Relaxed structures: Cs2CdS2

Biaxial strain was applied to Cs2CdS2 in the (010) plane. Positive strain is tensile. Indices refer to the conventional cell of the ordered crystal (Ibam). The atoms and the rest of the lattice relaxed, so that the only stress is the imposed one.

Cs2CdS2 (Ibam), relaxed in MS1 (VASP):
{"group": "Ibam", "cell": {"a": 7.528, "b": 14.093, "c": 6.813}, "sites": [["Cd", "4a", 0, 0, 0.25], ["Cs", "8j", 0.1621, 0.3525, 0.5], ["S", "8j", 0.1845, 0.0986, 0.5]]}

Cs2CdS2 (Ibam), relaxed in LDA (CP2K):
{"group": "Ibam", "cell": {"a": 7.203, "b": 13.638, "c": 6.639}, "sites": [["Cd", "4a", 0, 0, 0.25], ["Cs", "8j", 0.163, 0.353, 0.5], ["S", "8j", 0.1895, 0.1013, 0.5]]}

Cs2CdS2 (Ibam), -1.6% biaxial strain in the (010) plane, relaxed in r2SCAN (our DFT code):
{"group": "Ibam", "cell": {"a": 7.311, "b": 14.216, "c": 6.658}, "sites": [["Cd", "4a", 0, 0, 0.25], ["Cs", "8j", 0.1643, 0.3505, 0.5], ["S", "8j", 0.1868, 0.0995, 0.5]]}

Cs2CdS2 (Ibam), -1.6% biaxial strain in the (010) plane, relaxed in PBEsol (our DFT code):
{"group": "Ibam", "cell": {"a": 7.204, "b": 13.991, "c": 6.571}, "sites": [["Cd", "4a", 0, 0, 0.25], ["Cs", "8j", 0.1652, 0.3513, 0.5], ["S", "8j", 0.189, 0.1004, 0.5]]}

Cs2CdS2 (Ibam), -1.6% biaxial strain in the (010) plane, relaxed in MS1 (VASP):
{"group": "Ibam", "cell": {"a": 7.408, "b": 14.275, "c": 6.704}, "sites": [["Cd", "4a", 0, 0, 0.25], ["Cs", "8j", 0.1639, 0.3513, 0.5], ["S", "8j", 0.186, 0.0993, 0.5]]}

Cs2CdS2 (Ibam), -1.6% biaxial strain in the (010) plane, relaxed in LDA (CP2K):
{"group": "Ibam", "cell": {"a": 7.087, "b": 13.821, "c": 6.532}, "sites": [["Cd", "4a", 0, 0, 0.25], ["Cs", "8j", 0.1654, 0.3514, 0.5], ["S", "8j", 0.1908, 0.1019, 0.5]]}

Cs2CdS2 (Ibam), -0.8% biaxial strain in the (010) plane, relaxed in r2SCAN (our DFT code):
{"group": "Ibam", "cell": {"a": 7.37, "b": 14.122, "c": 6.712}, "sites": [["Cd", "4a", 0, 0, 0.25], ["Cs", "8j", 0.1633, 0.3512, 0.5], ["S", "8j", 0.186, 0.0993, 0.5]]}

Cs2CdS2 (Ibam), -0.8% biaxial strain in the (010) plane, relaxed in PBEsol (our DFT code):
{"group": "Ibam", "cell": {"a": 7.262, "b": 13.894, "c": 6.625}, "sites": [["Cd", "4a", 0, 0, 0.25], ["Cs", "8j", 0.1641, 0.352, 0.5], ["S", "8j", 0.1882, 0.1001, 0.5]]}

Cs2CdS2 (Ibam), -0.8% biaxial strain in the (010) plane, relaxed in MS1 (VASP):
{"group": "Ibam", "cell": {"a": 7.468, "b": 14.181, "c": 6.758}, "sites": [["Cd", "4a", 0, 0, 0.25], ["Cs", "8j", 0.163, 0.352, 0.5], ["S", "8j", 0.1852, 0.0989, 0.5]]}

Cs2CdS2 (Ibam), -0.8% biaxial strain in the (010) plane, relaxed in LDA (CP2K):
{"group": "Ibam", "cell": {"a": 7.145, "b": 13.726, "c": 6.586}, "sites": [["Cd", "4a", 0, 0, 0.25], ["Cs", "8j", 0.1642, 0.3522, 0.5], ["S", "8j", 0.1902, 0.1016, 0.5]]}

Cs2CdS2 (Ibam), +0.8% biaxial strain in the (010) plane, relaxed in r2SCAN (our DFT code):
{"group": "Ibam", "cell": {"a": 7.489, "b": 13.954, "c": 6.82}, "sites": [["Cd", "4a", 0, 0, 0.25], ["Cs", "8j", 0.1615, 0.3524, 0.5], ["S", "8j", 0.1843, 0.0987, 0.5]]}

Cs2CdS2 (Ibam), +0.8% biaxial strain in the (010) plane, relaxed in PBEsol (our DFT code):
{"group": "Ibam", "cell": {"a": 7.379, "b": 13.725, "c": 6.731}, "sites": [["Cd", "4a", 0, 0, 0.25], ["Cs", "8j", 0.1623, 0.3531, 0.5], ["S", "8j", 0.1865, 0.0994, 0.5]]}

Cs2CdS2 (Ibam), +0.8% biaxial strain in the (010) plane, relaxed in MS1 (VASP):
{"group": "Ibam", "cell": {"a": 7.588, "b": 14.011, "c": 6.868}, "sites": [["Cd", "4a", 0, 0, 0.25], ["Cs", "8j", 0.1614, 0.3529, 0.5], ["S", "8j", 0.1836, 0.0983, 0.5]]}

Cs2CdS2 (Ibam), +0.8% biaxial strain in the (010) plane, relaxed in LDA (CP2K):
{"group": "Ibam", "cell": {"a": 7.26, "b": 13.559, "c": 6.692}, "sites": [["Cd", "4a", 0, 0, 0.25], ["Cs", "8j", 0.1621, 0.3535, 0.5], ["S", "8j", 0.1887, 0.1009, 0.5]]}

Cs2CdS2 (Ibam), +1.6% biaxial strain in the (010) plane, relaxed in r2SCAN (our DFT code):
{"group": "Ibam", "cell": {"a": 7.549, "b": 13.878, "c": 6.874}, "sites": [["Cd", "4a", 0, 0, 0.25], ["Cs", "8j", 0.1607, 0.3529, 0.5], ["S", "8j", 0.1834, 0.0983, 0.5]]}

Cs2CdS2 (Ibam), +1.6% biaxial strain in the (010) plane, relaxed in PBEsol (our DFT code):
{"group": "Ibam", "cell": {"a": 7.438, "b": 13.649, "c": 6.785}, "sites": [["Cd", "4a", 0, 0, 0.25], ["Cs", "8j", 0.1616, 0.3536, 0.5], ["S", "8j", 0.1856, 0.099, 0.5]]}

Cs2CdS2 (Ibam), +1.6% biaxial strain in the (010) plane, relaxed in MS1 (VASP):
{"group": "Ibam", "cell": {"a": 7.649, "b": 13.934, "c": 6.922}, "sites": [["Cd", "4a", 0, 0, 0.25], ["Cs", "8j", 0.1608, 0.3533, 0.5], ["S", "8j", 0.1827, 0.0979, 0.5]]}

Cs2CdS2 (Ibam), +1.6% biaxial strain in the (010) plane, relaxed in LDA (CP2K):
{"group": "Ibam", "cell": {"a": 7.317, "b": 13.484, "c": 6.745}, "sites": [["Cd", "4a", 0, 0, 0.25], ["Cs", "8j", 0.1612, 0.354, 0.5], ["S", "8j", 0.1879, 0.1006, 0.5]]}

Cs2CdS2 (Ibam), +1.6% biaxial strain in the (010) plane, other dimensions held, relaxed in r2SCAN (our DFT code):
{"group": "Ibam", "cell": {"a": 7.549, "b": 14.035, "c": 6.874}, "sites": [["Cd", "4a", 0, 0, 0.25], ["Cs", "8j", 0.163, 0.3528, 0.5], ["S", "8j", 0.1827, 0.098, 0.5]]}

Cs2CdS2 (Ibam), +1.6% biaxial strain in the (010) plane, other dimensions held, relaxed in PBEsol (our DFT code):
{"group": "Ibam", "cell": {"a": 7.438, "b": 13.807, "c": 6.785}, "sites": [["Cd", "4a", 0, 0, 0.25], ["Cs", "8j", 0.164, 0.3535, 0.5], ["S", "8j", 0.1849, 0.0987, 0.5]]}

Cs2CdS2 (Ibam), +1.6% biaxial strain in the (010) plane, other dimensions held, relaxed in MS1 (VASP):
{"group": "Ibam", "cell": {"a": 7.649, "b": 14.094, "c": 6.922}, "sites": [["Cd", "4a", 0, 0, 0.25], ["Cs", "8j", 0.1632, 0.3532, 0.5], ["S", "8j", 0.182, 0.0976, 0.5]]}

Cs2CdS2 (Ibam), +1.6% biaxial strain in the (010) plane, other dimensions held, relaxed in LDA (CP2K):
{"group": "Ibam", "cell": {"a": 7.317, "b": 13.638, "c": 6.745}, "sites": [["Cd", "4a", 0, 0, 0.25], ["Cs", "8j", 0.1635, 0.3539, 0.5], ["S", "8j", 0.1873, 0.1002, 0.5]]}
